Relaxed structures from a DFT study of Si on As's site at the As core of the 90° Shockley partial in GaAs (F-43m)

They can include metastable forms and reference structures, such as a clean host or a free molecule. Learned potentials proposed many of the starting structures, and made any amorphous part.

The defect in the dipole's cell (As287Ga288Si, charge -3), relaxed in r2SCAN:
576
Lattice="19.6274 -19.6999 0.0151 21.968 19.6999 -0.0305 0 0 16.0337" pbc="T T T"
As 20.44 -16.827 0.038
Ga 22.725 -15.997 0.028
As 15.676 -13.539 0.025
As 22.627 -13.538 0.016
Ga 17.993 -12.717 0.023
As 10.98 -10.251 0.027
As 17.966 -10.253 0.015
Ga 13.311 -9.418 0.005
Ga 20.284 -9.436 0.008
As 20.32 -6.977 0.005
Ga 29.515 -6.18 0
Ga 8.595 -6.115 0.024
Ga 15.699 -6.139 0.004
As 36.222 -3.777 -0.003
As 8.504 -3.658 0.026
Ga 3.816 -2.87 0.035
Ga 18.185 -2.867 -0.002
As 18.527 -0.422 -0.003
As 38.252 -0.435 -0.007
As 35.44 2.807 0.021
As 21.144 2.873 -0.01
Ga 30.62 3.607 0.037
Ga 37.743 3.694 0.012
Ga 16.645 3.758 -0.006
As 30.604 6.103 0.013
As 16.713 6.192 -0.004
As 23.587 6.161 -0.008
Ga 19.007 7 -0.006
Ga 25.922 6.97 -0.005
Ga 32.941 6.954 0.004
As 19.022 9.446 0
As 25.95 9.434 -0.002
Ga 14.433 10.222 0.01
Ga 21.323 10.265 -0.003
Ga 28.277 10.259 0.007
As 14.404 12.652 0.043
As 21.283 12.716 0.003
As 28.247 12.725 -0.001
Ga 16.685 13.49 -0.008
Ga 23.585 13.539 0
As 23.483 15.992 0.004
Ga 18.847 16.802 -0.001
As 3.49 -0.417 0.114
Ga 1.161 0.416 0.08
Ga 7.914 0.398 0.067
Ga 31.901 -2.91 0.15
Ga 13.889 0.622 0.27
Si 32.478 -0.621 0.656
Ga 11.647 0.613 1.306
As 34.668 -0.6 1.783
Ga 12.177 -6.049 1.949
As 12.24 -3.566 1.857
As 28.75 -0.466 1.897
Ga 24.322 0.42 1.92
As 10.973 2.934 1.897
Ga 8.705 7.015 1.944
As 16.978 -16.826 2.039
Ga 19.277 -15.994 2.038
As 19.166 -13.538 2.025
As 26.047 -13.506 1.992
Ga 14.462 -12.755 2.027
Ga 21.47 -12.719 2.017
As 14.463 -10.266 2.017
As 21.436 -10.262 2.01
As 28.306 -10.257 1.982
Ga 30.616 -9.499 1.99
Ga 9.818 -9.39 2.034
Ga 16.795 -9.437 2.02
Ga 23.738 -9.433 2.005
As 30.606 -7.08 1.99
As 16.835 -6.966 2.022
As 23.766 -6.982 1.998
As 9.828 -6.895 2.023
Ga 19.171 -6.154 2.01
Ga 26.073 -6.169 1.986
As 5.031 -3.673 2.045
As 19.299 -3.693 2.012
As 26.165 -3.717 1.975
Ga 35.093 -3.004 2.017
Ga 21.637 -2.859 1.991
Ga 28.475 -2.921 1.963
Ga 14.682 -2.807 1.981
As 21.961 -0.411 1.979
Ga 17.5 0.415 2.029
Ga 39.269 0.414 2.024
As 4.244 2.87 2.017
As 17.719 2.873 2
As 24.642 2.869 1.976
Ga 34.131 3.548 2.01
Ga 20.024 3.703 1.999
Ga 27.027 3.653 1.977
Ga 6.494 3.754 1.97
Ga 13.216 3.825 1.966
As 27.095 6.131 1.991
As 34.098 6.064 2.001
As 13.274 6.242 1.995
As 20.13 6.16 2
Ga 29.444 6.942 2.024
Ga 15.578 6.993 2.002
Ga 22.443 6.985 1.999
As 15.582 9.425 2.013
As 22.474 9.443 2.004
As 29.464 9.433 2.01
Ga 17.869 10.256 2.007
Ga 24.791 10.267 2.004
As 17.824 12.7 2.012
As 24.764 12.728 2.007
Ga 20.111 13.53 2.007
Ga 27.081 13.566 2.01
As 20 15.979 2.009
Ga 22.279 16.814 2.003
As 21.969 19.271 2.017
Ga 32.893 -6.29 2.091
Ga 7.349 -2.793 2.077
As 15.21 -0.397 2.06
Ga 4.672 0.423 2.097
As 31.692 2.756 2.095
As 32.847 -3.88 2.166
As 7.052 -0.338 2.219
Ga 31.057 0.317 2.274
As 11.758 -0.359 3.636
Ga 11.192 -2.748 3.919
Ga 27.651 0.379 3.886
Ga 35.661 0.368 3.932
Ga 9.861 3.803 3.928
As 9.849 6.233 3.939
As 20.436 -16.83 4.041
Ga 22.726 -16 4.036
As 15.667 -13.555 4.028
As 22.615 -13.548 4.022
Ga 17.987 -12.729 4.026
Ga 24.905 -12.724 4.011
As 10.981 -10.264 4.032
As 17.964 -10.266 4.019
As 24.861 -10.278 4.006
Ga 27.157 -9.476 3.991
Ga 13.302 -9.392 4.013
Ga 20.282 -9.446 4.013
As 20.32 -6.987 4.008
As 27.153 -7.046 3.992
As 13.321 -6.899 3.989
Ga 29.464 -6.325 3.99
Ga 22.634 -6.156 3.999
Ga 15.677 -6.11 4.024
Ga 8.675 -6.004 4.036
As 29.45 -3.917 3.961
As 22.75 -3.701 3.991
As 15.775 -3.642 4.032
As 8.704 -3.495 4.042
Ga 3.783 -2.879 4.035
Ga 25.068 -2.878 3.974
Ga 18.158 -2.848 4.015
As 3.446 -0.423 4.038
As 25.337 -0.426 3.961
As 38.071 -0.43 3.968
Ga 1.119 0.411 4.032
Ga 14.056 0.4 4.047
Ga 20.868 0.42 4.018
As 28.154 2.815 4.005
As 35.402 2.833 4.002
As 14.288 2.874 3.955
As 21.158 2.872 3.998
As 7.579 2.997 3.998
Ga 16.584 3.69 3.998
Ga 23.498 3.696 3.988
Ga 37.731 3.678 3.999
As 16.683 6.144 4.006
As 23.602 6.16 3.996
Ga 32.941 6.936 4.012
Ga 12.139 7.022 3.997
Ga 18.983 6.973 4.004
Ga 25.938 6.978 3.995
As 12.13 9.444 3.998
As 19.007 9.426 4.01
As 25.974 9.451 4.002
Ga 14.441 10.203 4.026
Ga 21.308 10.255 4.008
Ga 28.306 10.297 4.01
As 21.267 12.709 4.012
As 28.31 12.783 4.007
Ga 16.675 13.509 4.025
Ga 23.569 13.532 4.007
As 23.455 15.985 4.008
Ga 18.829 16.819 4.007
As 36.207 -3.748 4.054
As 18.518 -0.405 4.073
Ga 30.578 3.612 4.086
As 30.593 6.103 4.054
As 14.417 12.621 4.059
Ga 31.675 -3.044 4.16
Ga 8.084 0.61 4.302
As 31.122 -0.64 4.568
Ga 10.319 0.605 5.335
As 28.865 -0.64 5.735
As 10.947 2.928 5.91
As 16.946 -16.833 6.042
Ga 19.254 -16.009 6.04
As 19.152 -13.549 6.034
As 26.043 -13.507 6.028
Ga 14.498 -12.717 6.033
Ga 21.458 -12.731 6.028
As 21.423 -10.273 6.021
As 28.305 -10.264 5.995
As 14.48 -10.242 6.014
Ga 30.608 -9.479 6.016
Ga 9.821 -9.4 6.038
Ga 16.809 -9.43 6.022
Ga 23.725 -9.448 6.008
As 30.593 -7.059 6.019
As 16.849 -6.968 6.013
As 23.745 -6.999 6.006
As 9.829 -6.905 6.037
Ga 19.182 -6.155 6.013
Ga 26.051 -6.205 5.997
Ga 12.174 -6.053 6.014
As 26.109 -3.761 5.987
As 5.003 -3.702 6.027
As 19.312 -3.699 6.006
As 12.229 -3.564 6.01
Ga 28.414 -3.039 5.952
Ga 21.65 -2.867 6.002
Ga 35.031 -2.896 6.042
Ga 7.308 -2.812 6.023
As 21.981 -0.42 6.012
As 34.715 -0.445 6.006
Ga 24.306 0.426 5.991
Ga 39.213 0.403 5.994
As 4.235 2.873 6.027
As 17.698 2.867 6.008
As 24.628 2.874 6
Ga 13.237 3.722 5.97
Ga 20.019 3.689 5.999
Ga 26.995 3.682 5.988
Ga 34.226 3.66 6.044
Ga 6.497 3.754 6.026
As 20.126 6.15 6.005
As 27.085 6.15 6.007
As 34.149 6.136 6.018
As 13.26 6.169 5.987
Ga 8.708 7.002 5.96
Ga 15.558 6.97 6.012
Ga 22.441 6.974 6.001
Ga 29.432 6.965 6.041
As 15.574 9.409 6.031
As 22.471 9.433 6.007
As 29.459 9.447 6.023
Ga 17.863 10.248 6.015
Ga 24.788 10.253 6.006
As 17.821 12.694 6.025
As 24.753 12.712 6.006
Ga 20.104 13.54 6.013
Ga 27.067 13.544 6.004
As 19.995 15.993 6.014
Ga 22.276 16.826 6.011
As 21.962 19.284 6.003
Ga 32.889 -6.275 6.063
As 32.83 -3.86 6.118
Ga 14.639 -2.779 6.059
As 6.759 -0.402 6.102
Ga 4.478 0.41 6.069
Ga 17.324 0.422 6.07
As 31.885 2.83 6.09
As 14.93 -0.328 6.199
Ga 32.373 0.409 6.334
As 10.205 -0.386 7.642
Ga 10.815 -2.774 7.918
As 25.504 -0.428 7.93
Ga 27.919 0.387 7.872
Ga 9.875 3.776 7.928
As 20.426 -16.832 8.045
Ga 22.714 -16.004 8.039
As 15.671 -13.546 8.043
As 22.616 -13.548 8.031
Ga 17.987 -12.722 8.041
Ga 24.896 -12.69 8.019
As 10.982 -10.263 8.046
As 17.963 -10.257 8.032
As 24.863 -10.252 8.015
Ga 27.165 -9.456 7.999
Ga 13.312 -9.422 8.024
Ga 20.281 -9.439 8.026
As 20.318 -6.979 8.023
As 27.168 -7.023 8.005
As 13.353 -6.945 7.996
Ga 22.637 -6.155 8.015
Ga 29.467 -6.242 8.019
Ga 8.596 -6.117 8.041
Ga 15.7 -6.141 8.021
As 29.481 -3.82 7.994
As 8.506 -3.66 8.042
As 15.829 -3.684 8.013
As 22.759 -3.695 8.01
As 36.182 -3.732 8.044
Ga 3.81 -2.868 8.043
Ga 18.189 -2.868 8.015
Ga 25.085 -2.867 7.998
As 18.533 -0.423 8.015
As 38.16 -0.43 8.025
Ga 20.856 0.42 7.998
As 28.196 2.839 7.967
As 35.424 2.803 8.039
As 7.633 2.88 8.006
As 21.146 2.87 8.007
As 14.363 3.005 8.006
Ga 23.484 3.7 8.003
Ga 37.726 3.684 8.03
Ga 16.646 3.757 8.013
As 30.606 6.094 8.038
As 9.843 6.209 7.96
As 16.714 6.191 8.017
As 23.588 6.158 8.01
Ga 32.947 6.937 8.031
Ga 12.141 6.992 7.988
Ga 19.007 7.001 8.01
Ga 25.923 6.967 8.014
As 12.133 9.42 7.995
As 19.022 9.446 8.016
As 25.951 9.432 8.016
Ga 14.428 10.231 8.031
Ga 21.321 10.269 8.01
Ga 28.277 10.258 8.028
As 21.279 12.721 8.013
As 28.248 12.724 8.017
Ga 16.661 13.528 8.02
Ga 23.581 13.543 8.011
As 23.476 15.996 8.008
Ga 18.817 16.817 8.017
Ga 31.746 -2.993 8.121
As 3.463 -0.417 8.109
Ga 35.79 0.321 8.095
Ga 1.119 0.409 8.056
Ga 7.916 0.398 8.081
Ga 30.61 3.597 8.074
As 14.391 12.663 8.066
Ga 13.888 0.624 8.287
As 32.235 -0.683 8.439
Ga 11.646 0.614 9.323
As 12.24 -3.568 9.873
Ga 24.338 0.415 9.945
As 10.973 2.935 9.914
As 19.166 -13.541 10.041
As 26.047 -13.506 10.008
Ga 14.465 -12.758 10.05
Ga 21.468 -12.722 10.034
As 14.464 -10.268 10.035
As 21.434 -10.265 10.028
As 28.309 -10.254 9.999
Ga 30.62 -9.488 10.011
Ga 16.796 -9.437 10.038
Ga 23.735 -9.436 10.024
As 30.61 -7.068 10.009
As 16.837 -6.966 10.039
As 23.761 -6.986 10.019
As 9.829 -6.899 10.04
Ga 19.174 -6.153 10.029
Ga 26.067 -6.176 10.01
Ga 12.177 -6.051 9.966
As 19.303 -3.692 10.032
As 26.156 -3.725 10.007
Ga 21.643 -2.859 10.014
Ga 28.465 -2.933 10.004
Ga 14.682 -2.808 9.997
As 28.763 -0.482 9.96
As 21.972 -0.411 9.999
Ga 17.499 0.413 10.044
Ga 39.287 0.409 10.019
As 4.239 2.87 10.028
As 17.72 2.871 10.016
As 24.646 2.866 9.996
Ga 20.024 3.702 10.014
Ga 27.03 3.65 10.002
Ga 6.492 3.754 9.984
Ga 13.215 3.827 9.984
As 34.105 6.049 10.031
As 27.097 6.129 10.01
As 13.273 6.244 10.013
As 20.131 6.158 10.014
Ga 29.448 6.935 10.049
Ga 8.705 7.018 9.961
Ga 15.577 6.998 10.019
Ga 22.442 6.987 10.014
As 15.58 9.43 10.029
As 22.474 9.445 10.017
As 29.465 9.428 10.03
Ga 17.868 10.263 10.018
Ga 24.79 10.27 10.018
As 17.823 12.706 10.019
As 24.762 12.731 10.019
Ga 20.11 13.534 10.016
Ga 27.079 13.569 10.024
As 20.001 15.98 10.011
Ga 22.279 16.814 10.01
As 21.983 19.271 10.016
As 16.972 -16.83 10.054
Ga 19.269 -15.999 10.05
Ga 9.82 -9.395 10.052
Ga 32.886 -6.221 10.101
As 32.851 -3.8 10.148
As 5.028 -3.67 10.055
Ga 7.346 -2.792 10.089
Ga 35.09 -2.832 10.062
As 15.21 -0.398 10.075
As 34.651 -0.444 10.099
Ga 4.659 0.422 10.095
As 31.728 2.729 10.107
Ga 34.177 3.524 10.061
As 7.043 -0.337 10.227
Ga 31.086 0.309 10.303
As 11.756 -0.359 11.652
Ga 11.19 -2.748 11.934
Ga 27.658 0.379 11.928
Ga 35.955 0.369 11.943
Ga 9.86 3.807 11.944
As 15.686 -13.54 12.049
As 22.619 -13.546 12.039
Ga 17.999 -12.718 12.044
Ga 24.909 -12.72 12.027
As 10.981 -10.266 12.05
As 17.972 -10.257 12.038
As 24.867 -10.274 12.024
Ga 27.163 -9.468 12.009
Ga 13.302 -9.392 12.029
Ga 20.288 -9.44 12.032
As 20.324 -6.983 12.028
As 27.164 -7.037 12.013
As 13.321 -6.899 12.006
Ga 29.474 -6.306 12.01
Ga 22.638 -6.153 12.022
Ga 15.677 -6.11 12.041
Ga 8.673 -6.002 12.05
As 29.481 -3.898 11.993
As 22.756 -3.699 12.017
As 36.235 -3.739 12.035
As 15.774 -3.642 12.048
Ga 3.784 -2.878 12.047
Ga 25.076 -2.879 12.01
Ga 18.157 -2.848 12.032
As 3.458 -0.422 12.048
As 25.346 -0.427 11.992
Ga 1.138 0.415 12.035
Ga 20.865 0.421 12.031
As 28.163 2.813 12.026
As 14.288 2.873 11.971
As 21.158 2.873 12.013
As 7.577 2.999 12.013
Ga 16.583 3.69 12.013
Ga 23.497 3.698 12.003
Ga 37.748 3.696 12.027
As 16.683 6.145 12.02
As 9.85 6.237 11.957
As 23.601 6.162 12.011
Ga 32.946 6.933 12.03
Ga 12.141 7.029 12.015
Ga 18.983 6.972 12.017
Ga 25.936 6.981 12.01
As 19.009 9.424 12.018
As 12.133 9.452 12.017
As 25.973 9.454 12.016
Ga 14.439 10.227 12.036
Ga 21.309 10.256 12.021
Ga 28.305 10.299 12.025
As 21.27 12.708 12.021
As 28.307 12.785 12.021
Ga 16.686 13.523 12.03
Ga 23.57 13.533 12.021
As 23.458 15.986 12.018
Ga 18.867 16.815 12.029
As 20.436 -16.828 12.054
Ga 22.725 -16 12.05
As 8.701 -3.493 12.056
As 18.516 -0.405 12.088
As 38.285 -0.43 12.062
Ga 14.055 0.399 12.062
As 35.455 2.824 12.059
Ga 30.605 3.576 12.107
As 30.603 6.08 12.07
As 14.419 12.651 12.059
Ga 31.714 -3.02 12.18
Ga 8.076 0.61 12.314
As 31.269 -0.612 12.665
Ga 10.314 0.604 13.348
As 28.927 -0.606 13.759
As 34.863 -0.451 13.949
As 10.945 2.927 13.925
As 26.046 -13.502 14.045
Ga 14.504 -12.709 14.047
Ga 21.47 -12.722 14.046
As 21.434 -10.265 14.038
As 28.312 -10.254 14.012
As 14.483 -10.236 14.032
Ga 30.614 -9.465 14.035
Ga 16.811 -9.426 14.039
Ga 23.735 -9.437 14.026
As 16.85 -6.965 14.031
As 23.76 -6.988 14.025
As 30.611 -7.041 14.036
Ga 19.182 -6.153 14.03
Ga 26.069 -6.189 14.019
Ga 12.173 -6.052 14.029
As 5.001 -3.7 14.044
As 19.309 -3.697 14.023
As 26.15 -3.745 14.014
As 12.227 -3.563 14.026
Ga 28.461 -2.998 13.984
Ga 21.645 -2.865 14.02
Ga 35.091 -2.906 14.029
Ga 7.306 -2.812 14.04
As 21.97 -0.418 14.026
Ga 24.289 0.433 14.003
Ga 39.372 0.424 14.045
As 4.234 2.876 14.044
As 17.697 2.868 14.023
As 24.627 2.879 14.014
Ga 13.235 3.721 13.985
Ga 20.017 3.691 14.015
Ga 26.996 3.688 14.002
Ga 6.497 3.757 14.043
As 34.155 6.146 14.039
As 13.261 6.168 14.002
As 20.125 6.152 14.02
As 27.084 6.155 14.021
Ga 8.711 7.009 13.978
Ga 15.557 6.974 14.024
Ga 22.44 6.976 14.016
Ga 29.434 6.962 14.047
As 15.574 9.414 14.038
As 22.47 9.434 14.022
As 29.459 9.446 14.034
Ga 17.868 10.241 14.024
Ga 24.787 10.255 14.022
As 17.835 12.683 14.025
As 24.752 12.714 14.023
Ga 20.118 13.529 14.032
Ga 27.066 13.546 14.02
As 20.021 15.978 14.034
Ga 22.299 16.82 14.034
As 16.974 -16.827 14.07
Ga 19.273 -15.998 14.064
As 19.166 -13.539 14.052
Ga 9.819 -9.396 14.051
As 9.827 -6.901 14.052
Ga 32.909 -6.257 14.078
As 32.876 -3.841 14.141
Ga 14.637 -2.778 14.074
As 6.758 -0.401 14.12
Ga 4.477 0.412 14.09
Ga 17.322 0.423 14.085
As 31.921 2.803 14.116
Ga 34.248 3.672 14.054
As 22.069 19.284 14.05
As 14.928 -0.328 14.214
Ga 32.589 0.403 14.487
As 10.204 -0.385 15.657
Ga 10.814 -2.773 15.935
As 25.48 -0.42 15.939
Ga 27.887 0.4 15.856
Ga 9.874 3.775 15.945
Ga 24.907 -12.676 16.037
As 24.88 -10.234 16.032
Ga 27.185 -9.428 16.016
As 27.209 -6.985 16.022
As 13.351 -6.942 16.013
Ga 22.638 -6.152 16.03
As 15.826 -3.682 16.03
As 22.759 -3.694 16.024
As 29.598 -3.738 16.016
Ga 25.083 -2.861 16.006
Ga 35.929 0.348 15.959
Ga 20.848 0.424 16.013
As 28.197 2.847 15.978
As 7.632 2.88 16.023
As 14.363 3.004 16.022
Ga 23.482 3.704 16.017
As 9.843 6.208 15.977
Ga 12.141 6.99 16.003
As 12.136 9.417 16.009
